Relaxed crystal structures

MgGeP2 (I-42d), relaxed in r2SCANh:
{"group": "I-42d", "cell": {"a": 5.756, "c": 10.583}, "sites": [["Mg", "4a", 0, 0, 0], ["Ge", "4b", 0, 0, 0.5], ["P", "8d", 0.2808, 0.25, 0.125]]}
